Relaxed surfaces of Cu3Be (P4/mmm)

Miller indices refer to the conventional cell with roughly a = 2.6 Å, c = 6.3 Å. A slab's termination, or an adsorbate's site, needn't be the most stable one. Unless it was free, the lattice is the bulk crystal's, which may come from another functional.

A (102) slab (4 Be and 12 Cu atoms), relaxed in r2SCAN:
16
Lattice="2.6069 0 0 0 8.082 0 0 0 20.3393" pbc="T T F"
Cu 1.303 2.57 7.116
Be 0 0.664 7.203
Cu 0 4.717 7.242
Cu 1.303 6.863 7.286
Cu 1.303 0.904 9.083
Be 0 7.112 9.132
Cu 0 3.048 9.18
Cu 1.303 5.216 9.32
Cu 1.303 7.258 11.019
Cu 0 1.344 11.16
Be 0 5.362 11.207
Cu 1.303 3.488 11.257
Be 0 3.728 13.137
Cu 1.303 5.611 13.053
Cu 0 7.756 13.097
Cu 1.303 1.822 13.223

A (102) slab with H added as an adsorbate (8 Be, 24 Cu and 1 H atoms), relaxed in r2SCAN with the first 16 atoms held:
33
Lattice="5.2137 0 0 0 8.082 0 0 0 20.3393" pbc="T T F"
Cu 1.303 2.57 5.866
Cu 3.91 2.57 5.866
Be 0 0.664 5.953
Be 2.607 0.664 5.953
Cu 0 4.717 5.992
Cu 2.607 4.717 5.992
Cu 1.303 6.863 6.036
Cu 3.91 6.863 6.036
Cu 1.303 0.904 7.833
Cu 3.91 0.904 7.833
Cu 0 3.048 7.93
Cu 2.607 3.048 7.93
Be 0 7.112 7.882
Be 2.607 7.112 7.882
Cu 1.303 5.216 8.07
Cu 3.91 5.216 8.07
Cu 1.301 7.271 9.775
Cu 3.913 7.271 9.775
Cu 0 1.353 9.882
Cu 2.607 1.365 9.893
Be 0 5.399 9.906
Cu 1.28 3.511 10.018
Cu 3.934 3.511 10.018
Be 2.607 5.387 10.012
Be 2.607 3.676 11.833
Cu 1.292 5.59 11.839
Cu 3.921 5.59 11.839
Cu 2.607 7.746 11.828
Cu 0 7.77 11.824
Cu 1.3 1.799 11.945
Cu 3.913 1.799 11.945
Be 0 3.713 11.969
H 0 5.018 12.858

A (102) slab with H added as an adsorbate (8 Be, 24 Cu and 1 H atoms), relaxed in r2SCAN with the first 16 atoms held:
33
Lattice="5.2137 0 0 0 8.082 0 0 0 20.3393" pbc="T T F"
Cu 1.303 2.57 5.866
Cu 3.91 2.57 5.866
Be 0 0.664 5.953
Be 2.607 0.664 5.953
Cu 0 4.717 5.992
Cu 2.607 4.717 5.992
Cu 1.303 6.863 6.036
Cu 3.91 6.863 6.036
Cu 1.303 0.904 7.833
Cu 3.91 0.904 7.833
Cu 0 3.048 7.93
Cu 2.607 3.048 7.93
Be 0 7.112 7.882
Be 2.607 7.112 7.882
Cu 1.303 5.216 8.07
Cu 3.91 5.216 8.07
Cu 1.304 7.265 9.762
Cu 3.91 7.265 9.762
Cu 0 1.342 9.9
Be 2.607 5.375 9.943
Cu 2.607 1.36 9.955
Cu 1.288 3.493 10.005
Cu 3.926 3.493 10.005
Be 0 5.369 9.95
Be 2.607 3.737 11.83
Cu 1.303 5.599 11.794
Cu 3.911 5.599 11.794
Cu 0 7.723 11.825
Cu 2.607 7.745 11.839
Be 0 3.697 11.94
Cu 1.316 1.814 12.024
Cu 3.897 1.814 12.024
H 0 2.462 12.914

A (102) slab with H added as an adsorbate (8 Be, 24 Cu and 1 H atoms), relaxed in r2SCAN with the first 16 atoms held:
33
Lattice="5.2137 0 0 0 8.082 0 0 0 20.3393" pbc="T T F"
Cu 1.303 2.57 5.866
Cu 3.91 2.57 5.866
Be 0 0.664 5.953
Be 2.607 0.664 5.953
Cu 0 4.717 5.992
Cu 2.607 4.717 5.992
Cu 1.303 6.863 6.036
Cu 3.91 6.863 6.036
Cu 1.303 0.904 7.833
Cu 3.91 0.904 7.833
Cu 0 3.048 7.93
Cu 2.607 3.048 7.93
Be 0 7.112 7.882
Be 2.607 7.112 7.882
Cu 1.303 5.216 8.07
Cu 3.91 5.216 8.07
Cu 1.298 7.268 9.772
Cu 3.916 7.268 9.772
Cu 0 1.347 9.879
Cu 2.607 1.355 9.945
Be 0 5.382 9.945
Be 2.607 5.36 9.942
Cu 1.29 3.483 10.013
Cu 3.924 3.483 10.013
Cu 1.307 5.603 11.79
Cu 3.907 5.603 11.79
Cu 2.607 7.736 11.831
Be 2.607 3.703 11.86
Be 0 3.756 11.873
Cu 0 7.739 11.89
Cu 1.29 1.821 12.022
Cu 3.924 1.821 12.022
H 0 1.062 12.879
